Relaxed crystal structures

EuSb2O4I (P4/mmm), relaxed in r2SCAN:
{"group": "P4/mmm", "cell": {"a": 3.843, "c": 9.72}, "sites": [["Eu", "1a", 0, 0, 0], ["Sb", "2h", 0.5, 0.5, 0.2531], ["O", "4i", 0, 0.5, 0.1504], ["I", "1b", 0, 0, 0.5]]}

EuSb2O4Cl (P4/mmm), relaxed in r2SCAN:
{"group": "P4/mmm", "cell": {"a": 3.798, "c": 8.86}, "sites": [["Eu", "1a", 0, 0, 0], ["Sb", "2h", 0.5, 0.5, 0.2806], ["O", "4i", 0, 0.5, 0.1644], ["Cl", "1b", 0, 0, 0.5]]}

LiEu2SbO6 (R3), relaxed in r2SCAN:
{"group": "R3", "cell": {"a": 5.6, "c": 13.793}, "sites": [["Li", "3a", 0, 0, 0.01], ["Sb", "3a", 0, 0, 0.4986], ["Eu", "3a", 0, 0, 0.2713], ["Eu", "3a", 0, 0, 0.7752], ["O", "9b", 0.2813, 0.3618, 0.0765], ["O", "9b", 0.7345, 0.6625, 0.9056]]}
